Relaxed structures: P21/m MoTe2(001) on I4/mcm Mo5Ge3(101)

5 cells of MoTe2(001) on 2 of Mo5Ge3(101), with [1-10] along [1-1-1]; the film is strained by +2.3% and −4.5% in the plane and +1.9% along its normal. The learned potential PET-MAD placed the film on the substrate, for up to three pairs of terminations. DFT then relaxed up to 6 Å on each side of the interface, with the rest of the substrate held and the rest of the film rigid, and the same atoms of each slab alone.

The interface (36 Ge, 80 Mo and 40 Te atoms), relaxed in r2SCAN+rVV10:
156
Lattice="7.3799 0 0 1.6621 14.666 0 0 0 38.4" pbc="T T F"
Ge 0.738 2.919 6.557
Ge 1.569 10.252 6.557
Ge 4.557 4.101 6.656
Ge 5.388 11.434 6.656
Mo 0.385 0.408 6.913
Mo 1.216 7.741 6.913
Mo 6.931 5.2 7.015
Mo 7.762 12.533 7.015
Ge 5.088 0.29 7.105
Ge 5.919 7.623 7.105
Mo 3.029 1.954 7.215
Mo 3.86 9.287 7.215
Mo 2.128 4.8 7.764
Mo 2.96 12.133 7.764
Mo 6.104 2.409 8.239
Mo 6.935 9.742 8.239
Ge 3.122 7.063 8.491
Ge 3.953 14.396 8.491
Mo 5.183 5.572 8.959
Mo 7.825 7.022 9.031
Mo 6.014 12.905 8.959
Mo 8.656 14.355 9.031
Ge 3.823 3.374 9.085
Ge 4.654 10.707 9.085
Mo 1.331 2.134 9.179
Mo 2.162 9.467 9.179
Ge 7.409 4.342 9.451
Ge 8.24 11.675 9.451
Mo 4.295 0.819 9.784
Mo 5.126 8.152 9.784
Mo 2.304 5.088 10.466
Mo 3.135 12.421 10.466
Ge 6.567 1.516 10.888
Ge 7.398 8.849 10.888
Mo 5.321 3.741 11.19
Mo 6.153 11.074 11.19
Mo 1.481 0.311 11.304
Ge 2.91 2.588 11.258
Mo 7.007 6.25 11.266
Mo 2.312 7.644 11.304
Ge 3.741 9.921 11.258
Mo 7.838 13.583 11.266
Ge 4.398 6.142 11.602
Ge 5.229 13.475 11.602
Mo 0.482 3.459 12.003
Mo 1.313 10.792 12.003
Mo 4.504 0.994 12.688
Mo 5.335 8.327 12.688
Ge 1.419 5.644 13.089
Ge 2.25 12.977 13.089
Mo 3.491 4.137 13.362
Mo 4.322 11.47 13.362
Mo 7.031 0.708 13.541
Ge 2.078 1.855 13.451
Mo 6.183 5.522 13.451
Mo 7.862 8.041 13.541
Ge 2.909 9.188 13.451
Mo 7.014 12.855 13.451
Ge 5.765 2.945 13.828
Ge 6.618 10.279 13.809
Mo 3.503 6.683 14.166
Mo 4.337 14.018 14.169
Mo 0.625 3.619 14.936
Mo 1.511 10.947 14.947
Ge 4.942 0.027 15.275
Ge 5.766 7.341 15.312
Mo 3.661 2.249 15.543
Mo 4.528 9.591 15.518
Ge 1.21 1.08 15.708
Ge 2.07 8.394 15.71
Mo 6.171 12.103 15.696
Mo 5.341 4.755 15.757
Mo 8.036 6.179 15.787
Mo 8.891 13.511 15.789
Ge 2.761 4.646 15.906
Ge 3.604 11.986 15.975
Mo 7.054 9.334 16.345
Mo 6.177 1.979 16.395
Mo 4.522 14.156 17.028
Mo 3.712 6.833 17.065
Mo 2.632 10.046 17.628
Ge 7.95 11.611 17.558
Mo 1.707 2.721 17.666
Ge 7 4.198 17.704
Mo 7.135 14.047 17.841
Mo 4.424 3.985 17.942
Mo 6.331 6.633 17.925
Mo 5.322 11.372 17.976
Ge 0.56 0.287 18.117
Ge 3.923 1.476 18.147
Ge 4.941 8.829 18.131
Ge 1.371 7.703 18.171
Mo 1.944 5.226 18.27
Mo 2.854 12.417 18.505
Mo 7.262 9.551 18.964
Mo 6.221 2.011 19.093
Te 1.043 2.933 20.411
Te 7.62 14.368 20.642
Te 5.842 11.483 20.659
Te 2.542 5.842 20.774
Te 4.132 8.675 20.888
Te 4.558 2.923 21.134
Te 6.226 5.865 21.128
Te 2.365 11.612 21.236
Te 4.053 14.472 21.191
Te 7.941 8.642 21.443
Mo 6.74 1.826 22.39
Mo 2.332 2.23 22.626
Mo 1.019 4.632 22.565
Mo 6.132 13.268 22.633
Mo 4.501 10.495 22.745
Mo 4.035 5.066 22.804
Mo 2.709 7.539 22.806
Mo 7.472 10.932 22.817
Mo 1.753 13.762 22.759
Mo 5.632 7.878 22.92
Te 4.457 1.014 23.989
Te 6.215 3.868 24.122
Te 7.85 6.759 24.294
Te 2.244 9.816 24.32
Te 3.978 12.755 24.267
Te 0.765 1.026 24.526
Te 2.518 3.897 24.703
Te 6.05 9.762 24.821
Te 7.722 12.754 24.785
Te 4.247 6.774 24.893
Te 5.671 2.106 27.836
Te 7.479 5.039 27.836
Te 1.908 7.972 27.836
Te 3.716 10.905 27.836
Te 5.524 13.839 27.836
Te 1.973 2.105 28.415
Te 3.782 5.038 28.415
Te 5.59 7.971 28.415
Te 7.398 10.905 28.415
Te 1.827 13.838 28.415
Mo 5.347 0.278 29.797
Mo 7.155 3.211 29.797
Mo 1.583 6.144 29.797
Mo 3.392 9.077 29.797
Mo 5.2 12.01 29.797
Mo 4.204 2.782 29.996
Mo 6.013 5.715 29.996
Mo 7.821 8.649 29.996
Mo 2.25 11.582 29.996
Mo 4.058 14.515 29.996
Te 0.198 0.952 31.401
Te 2.006 3.886 31.401
Te 3.815 6.819 31.401
Te 5.623 9.752 31.401
Te 7.432 12.685 31.401
Te 3.875 0.95 31.956
Te 5.684 3.884 31.956
Te 7.492 6.817 31.956
Te 1.921 9.75 31.956
Te 3.729 12.683 31.956

The strained slab of P21/m MoTe2(001) alone (20 Mo and 40 Te atoms), relaxed in r2SCAN+rVV10:
60
Lattice="7.3799 0 0 1.6621 14.666 0 0 0 25.6" pbc="T T F"
Te 0.701 2.703 7.157
Te 2.509 5.637 7.158
Te 4.319 8.57 7.156
Te 6.126 11.503 7.158
Te 7.935 14.436 7.157
Te 4.444 2.706 7.734
Te 6.252 5.638 7.733
Te 8.061 8.573 7.734
Te 2.489 11.505 7.732
Te 4.297 14.438 7.734
Mo 6.632 1.583 9.119
Mo 1.06 4.516 9.119
Mo 2.87 7.452 9.119
Mo 4.677 10.383 9.119
Mo 6.486 13.318 9.12
Mo 2.179 1.995 9.308
Mo 3.986 4.927 9.309
Mo 5.794 7.86 9.308
Mo 7.605 10.796 9.308
Mo 2.03 13.724 9.309
Te 4.367 0.875 10.685
Te 6.175 3.807 10.684
Te 7.984 6.741 10.684
Te 2.412 9.675 10.685
Te 4.22 12.607 10.684
Te 0.738 0.87 11.271
Te 2.545 3.805 11.273
Te 4.353 6.738 11.273
Te 6.163 9.671 11.271
Te 7.969 12.604 11.274
Te 5.851 1.976 14.257
Te 7.659 4.909 14.257
Te 2.087 7.842 14.257
Te 3.896 10.775 14.257
Te 5.704 13.708 14.257
Te 2.153 1.975 14.836
Te 3.962 4.908 14.836
Te 5.77 7.841 14.836
Te 7.578 10.775 14.836
Te 2.007 13.708 14.836
Mo 5.527 0.147 16.218
Mo 7.335 3.081 16.218
Mo 1.763 6.014 16.218
Mo 3.572 8.947 16.218
Mo 5.38 11.88 16.218
Mo 4.384 2.652 16.417
Mo 6.193 5.585 16.417
Mo 8.001 8.518 16.417
Mo 2.429 11.452 16.417
Mo 4.238 14.385 16.417
Te 0.378 0.822 17.822
Te 2.186 3.755 17.822
Te 3.995 6.689 17.822
Te 5.803 9.622 17.822
Te 7.612 12.555 17.822
Te 4.055 0.82 18.377
Te 5.864 3.753 18.377
Te 7.672 6.687 18.377
Te 2.101 9.62 18.377
Te 3.909 12.553 18.377

The interface (36 Ge, 80 Mo and 40 Te atoms), relaxed in r2SCAN+rVV10:
156
Lattice="7.3799 0 0 1.6621 14.666 0 0 0 38.4" pbc="T T F"
Ge 0.738 2.919 6.548
Ge 1.569 10.252 6.548
Ge 4.557 4.101 6.647
Ge 5.388 11.434 6.647
Mo 0.385 0.408 6.904
Mo 1.216 7.741 6.904
Mo 6.931 5.2 7.006
Mo 7.762 12.533 7.006
Ge 5.088 0.29 7.096
Ge 5.919 7.623 7.096
Mo 3.029 1.954 7.207
Mo 3.86 9.287 7.207
Mo 2.128 4.8 7.755
Mo 2.96 12.133 7.755
Mo 6.104 2.409 8.23
Mo 6.935 9.742 8.23
Ge 3.122 7.063 8.482
Ge 3.953 14.396 8.482
Mo 5.183 5.572 8.95
Mo 7.825 7.022 9.023
Mo 6.014 12.905 8.95
Mo 8.656 14.355 9.023
Ge 3.823 3.374 9.076
Ge 4.654 10.707 9.076
Mo 1.331 2.134 9.171
Mo 2.162 9.467 9.171
Ge 7.409 4.342 9.443
Ge 8.24 11.675 9.443
Mo 4.295 0.819 9.775
Mo 5.126 8.152 9.775
Mo 2.304 5.088 10.457
Mo 3.135 12.421 10.457
Ge 6.567 1.516 10.879
Ge 7.398 8.849 10.879
Ge 2.91 2.588 11.25
Mo 5.321 3.741 11.181
Ge 3.741 9.921 11.25
Mo 6.153 11.074 11.181
Mo 1.481 0.311 11.295
Mo 7.007 6.25 11.258
Mo 2.312 7.644 11.295
Mo 7.838 13.583 11.258
Ge 4.398 6.142 11.594
Ge 5.229 13.475 11.594
Mo 0.482 3.459 11.995
Mo 1.313 10.792 11.995
Mo 4.504 0.994 12.679
Mo 5.335 8.327 12.679
Ge 1.419 5.644 13.08
Ge 2.25 12.977 13.08
Ge 2.078 1.855 13.443
Mo 3.491 4.137 13.353
Mo 6.183 5.522 13.443
Ge 2.909 9.188 13.443
Mo 4.322 11.47 13.353
Mo 7.014 12.855 13.443
Mo 7.031 0.708 13.532
Mo 7.862 8.041 13.532
Ge 5.766 2.946 13.819
Ge 6.618 10.279 13.8
Mo 3.503 6.683 14.157
Mo 4.337 14.018 14.16
Mo 0.625 3.62 14.927
Mo 1.51 10.946 14.938
Ge 4.941 0.027 15.267
Ge 5.765 7.341 15.304
Mo 3.66 2.25 15.534
Mo 4.527 9.591 15.509
Ge 1.21 1.08 15.699
Mo 5.34 4.755 15.747
Ge 2.07 8.394 15.701
Mo 6.169 12.104 15.687
Mo 8.035 6.179 15.78
Mo 8.891 13.512 15.779
Ge 2.761 4.647 15.899
Ge 3.602 11.986 15.966
Mo 7.053 9.333 16.337
Mo 6.178 1.979 16.385
Mo 4.519 14.155 17.021
Mo 3.712 6.833 17.058
Ge 7.947 11.613 17.546
Mo 2.63 10.047 17.621
Mo 1.708 2.72 17.655
Ge 7.001 4.2 17.689
Mo 7.139 14.049 17.833
Mo 4.426 3.985 17.934
Mo 6.323 6.632 17.924
Mo 5.32 11.372 17.965
Ge 0.561 0.288 18.11
Ge 3.925 1.475 18.135
Ge 4.938 8.83 18.123
Ge 1.364 7.702 18.156
Mo 1.944 5.225 18.264
Mo 2.846 12.415 18.497
Mo 7.262 9.557 18.952
Mo 6.223 2.018 19.082
Te 1.048 2.945 20.396
Te 5.837 11.495 20.648
Te 7.612 14.379 20.631
Te 2.552 5.852 20.76
Te 4.133 8.688 20.881
Te 4.559 2.938 21.12
Te 6.23 5.882 21.118
Te 2.354 11.625 21.231
Te 4.044 14.483 21.184
Te 7.943 8.652 21.43
Mo 6.747 1.845 22.372
Mo 1.024 4.648 22.549
Mo 2.337 2.245 22.613
Mo 6.127 13.276 22.617
Mo 4.497 10.513 22.735
Mo 4.038 5.076 22.796
Mo 2.707 7.545 22.793
Mo 7.441 10.914 22.821
Mo 1.74 13.777 22.752
Mo 5.637 7.904 22.919
Te 4.465 1.026 23.969
Te 6.222 3.88 24.111
Te 7.858 6.766 24.283
Te 2.242 9.819 24.304
Te 3.975 12.77 24.25
Te 0.76 1.044 24.511
Te 2.513 3.912 24.692
Te 6.019 9.78 24.833
Te 7.703 12.764 24.775
Te 4.238 6.79 24.884
Te 4.877 2.648 27.861
Te 6.685 5.582 27.861
Te 1.113 8.515 27.861
Te 2.922 11.448 27.861
Te 4.73 14.381 27.861
Te 1.168 2.656 28.435
Te 2.977 5.589 28.435
Te 4.785 8.522 28.435
Te 6.593 11.455 28.435
Te 8.402 14.389 28.435
Mo 4.541 0.823 29.823
Mo 6.349 3.756 29.823
Mo 0.778 6.69 29.823
Mo 2.586 9.623 29.823
Mo 4.395 12.556 29.823
Mo 1.594 0.396 30.016
Mo 3.403 3.329 30.016
Mo 5.211 6.263 30.016
Mo 7.019 9.196 30.016
Mo 1.448 12.129 30.016
Te 6.775 1.499 31.424
Te 1.204 4.433 31.424
Te 3.012 7.366 31.424
Te 4.821 10.299 31.424
Te 6.629 13.232 31.424
Te 3.072 1.504 31.975
Te 4.881 4.437 31.975
Te 6.689 7.37 31.975
Te 8.498 10.303 31.975
Te 2.926 13.237 31.975

The strained slab of P21/m MoTe2(001) alone (20 Mo and 40 Te atoms), relaxed in r2SCAN+rVV10:
60
Lattice="7.3799 0 0 1.6621 14.666 0 0 0 25.6" pbc="T T F"
Te 0.578 2.771 7.155
Te 2.387 5.704 7.155
Te 4.196 8.637 7.154
Te 6.003 11.571 7.156
Te 7.813 14.504 7.155
Te 4.307 2.779 7.737
Te 6.114 5.711 7.737
Te 7.923 8.646 7.738
Te 2.351 11.578 7.737
Te 4.16 14.512 7.738
Mo 6.503 1.656 9.112
Mo 0.931 4.59 9.113
Mo 2.74 7.524 9.113
Mo 4.547 10.455 9.113
Mo 6.357 13.39 9.113
Mo 2.044 2.064 9.318
Mo 3.85 4.995 9.319
Mo 5.659 7.928 9.318
Mo 7.469 10.864 9.318
Mo 1.895 13.794 9.319
Te 4.244 0.943 10.682
Te 6.052 3.875 10.681
Te 7.861 6.809 10.682
Te 2.289 9.742 10.682
Te 4.097 12.675 10.681
Te 0.577 0.955 11.276
Te 2.384 3.889 11.278
Te 4.192 6.822 11.277
Te 6.002 9.755 11.277
Te 7.808 12.689 11.278
Te 4.65 2.806 14.264
Te 6.458 5.739 14.264
Te 8.266 8.673 14.264
Te 2.695 11.606 14.264
Te 4.503 14.539 14.264
Te 0.941 2.814 14.838
Te 2.75 5.747 14.838
Te 4.558 8.68 14.838
Te 6.366 11.613 14.838
Te 8.175 14.547 14.838
Mo 4.314 0.981 16.226
Mo 6.122 3.914 16.226
Mo 7.931 6.848 16.226
Mo 2.359 9.781 16.226
Mo 4.168 12.714 16.226
Mo 1.367 0.554 16.419
Mo 3.176 3.487 16.419
Mo 4.984 6.421 16.419
Mo 6.792 9.354 16.419
Mo 8.601 12.287 16.419
Te 6.548 1.657 17.827
Te 0.977 4.59 17.827
Te 2.785 7.524 17.827
Te 4.594 10.457 17.827
Te 6.402 13.39 17.827
Te 2.845 1.662 18.378
Te 4.654 4.595 18.378
Te 6.462 7.528 18.378
Te 8.271 10.461 18.378
Te 2.699 13.395 18.378

The interface (36 Ge, 80 Mo and 40 Te atoms), relaxed in r2SCAN+rVV10:
156
Lattice="7.3799 0 0 1.6621 14.666 0 0 0 38.4" pbc="T T F"
Ge 4.566 3.877 6.675
Ge 5.397 11.21 6.675
Ge 0.804 2.895 6.8
Mo 3.921 6.404 6.794
Ge 1.635 10.228 6.8
Mo 4.752 13.737 6.794
Mo 0.656 0.315 7.092
Mo 1.487 7.648 7.092
Ge 5.312 0.33 7.237
Mo 6.819 5.151 7.194
Ge 6.143 7.663 7.237
Mo 7.65 12.484 7.194
Mo 3.108 1.816 7.446
Mo 3.939 9.149 7.446
Mo 2.182 4.85 7.869
Mo 3.013 12.183 7.869
Mo 6.129 2.475 8.48
Mo 6.96 9.808 8.48
Mo 5.164 5.631 9.116
Ge 3.044 7.084 9.098
Mo 5.995 12.964 9.116
Ge 3.875 14.417 9.098
Mo 7.83 6.999 9.216
Mo 8.661 14.332 9.216
Ge 3.814 3.406 9.285
Ge 4.646 10.739 9.285
Mo 1.331 2.162 9.419
Mo 2.162 9.495 9.419
Ge 7.413 4.385 9.671
Ge 8.244 11.718 9.671
Mo 4.339 0.855 10.033
Mo 5.17 8.188 10.033
Mo 2.299 5.071 10.73
Mo 3.13 12.404 10.73
Ge 6.599 1.521 11.108
Ge 7.43 8.854 11.108
Mo 5.33 3.744 11.425
Mo 6.16 11.077 11.425
Ge 2.909 2.598 11.485
Mo 7.014 6.264 11.485
Ge 3.74 9.931 11.485
Mo 7.845 13.597 11.485
Mo 1.495 0.316 11.575
Mo 2.326 7.649 11.575
Ge 4.398 6.142 11.848
Ge 5.229 13.475 11.848
Mo 0.482 3.459 12.249
Mo 1.313 10.792 12.249
Mo 4.504 0.994 12.933
Mo 5.335 8.327 12.933
Ge 1.419 5.644 13.334
Ge 2.25 12.977 13.334
Mo 3.496 4.173 13.562
Mo 4.345 11.497 13.638
Mo 7.014 0.717 13.742
Ge 2.063 1.845 13.676
Mo 6.186 5.535 13.692
Mo 7.851 8.072 13.745
Ge 2.909 9.213 13.732
Mo 7.021 12.836 13.713
Ge 5.775 2.956 14.031
Ge 6.602 10.273 14.106
Mo 3.506 6.716 14.425
Mo 4.334 14.003 14.44
Mo 0.678 3.622 15.122
Mo 1.493 10.972 15.172
Ge 4.941 0.007 15.528
Ge 5.781 7.381 15.538
Mo 3.667 2.278 15.682
Mo 4.524 9.614 15.841
Ge 1.258 1.06 15.901
Mo 5.337 4.784 15.921
Mo 8.073 6.137 15.964
Ge 2.06 8.385 15.951
Mo 6.158 12.1 16.03
Mo 8.905 13.481 16.016
Ge 2.767 4.674 16.185
Ge 3.557 11.965 16.399
Mo 6.271 1.989 16.515
Mo 7.105 9.291 16.685
Mo 3.672 6.835 17.374
Mo 4.457 14.178 17.394
Ge 7.129 4.111 17.706
Ge 8.002 11.441 17.841
Mo 1.862 2.692 17.86
Mo 2.762 9.898 17.9
Mo 6.265 6.501 18.035
Ge 4.241 1.475 18.103
Mo 4.411 4.051 18.135
Mo 7.27 13.927 18.056
Ge 0.392 0.641 18.246
Mo 5.356 11.431 18.307
Ge 1.256 7.741 18.36
Ge 5.095 8.814 18.507
Mo 1.965 5.199 18.71
Mo 2.597 12.893 18.819
Te 4.552 14.094 20.413
Te 4.9 2.735 20.501
Te 2.857 10.857 20.535
Te 6.559 5.611 20.638
Te 1.321 2.601 20.825
Te 8.207 8.381 21.044
Te 8.159 14.141 20.953
Te 6.392 11.188 21.057
Te 2.979 5.564 21.271
Te 4.743 8.295 21.494
Mo 3.418 1.42 22.26
Mo 6.505 1.971 22.433
Mo 2.986 13.009 22.44
Mo 5.166 4.378 22.581
Mo 5.892 13.342 22.57
Mo 0.758 4.707 22.701
Mo 1.363 10.349 22.688
Mo 6.783 7.048 22.844
Mo 4.229 10.569 22.823
Mo 2.42 7.68 22.995
Te 1.176 0.699 23.82
Te 2.946 3.499 24.056
Te 8.201 12.517 24.142
Te 6.486 9.484 24.235
Te 4.926 0.665 24.299
Te 4.608 6.452 24.381
Te 6.68 3.501 24.62
Te 4.494 12.506 24.661
Te 1.023 6.392 24.869
Te 2.754 9.573 24.865
Te 1.584 2.375 27.826
Te 3.392 5.308 27.826
Te 5.201 8.241 27.826
Te 7.009 11.174 27.826
Te 8.817 14.107 27.826
Te 5.255 2.382 28.4
Te 7.064 5.315 28.4
Te 1.492 8.248 28.4
Te 3.301 11.182 28.4
Te 5.109 14.115 28.4
Mo 1.248 0.55 29.788
Mo 3.057 3.483 29.788
Mo 4.865 6.416 29.788
Mo 6.673 9.349 29.788
Mo 8.482 12.283 29.788
Mo 5.681 0.123 29.981
Mo 7.49 3.056 29.981
Mo 1.918 5.989 29.981
Mo 3.727 8.922 29.981
Mo 5.535 11.855 29.981
Te 3.483 1.226 31.389
Te 5.291 4.159 31.389
Te 7.099 7.092 31.389
Te 1.528 10.025 31.389
Te 3.336 12.958 31.389
Te 7.16 1.23 31.941
Te 1.588 4.163 31.941
Te 3.396 7.097 31.941
Te 5.205 10.03 31.941
Te 7.013 12.963 31.941
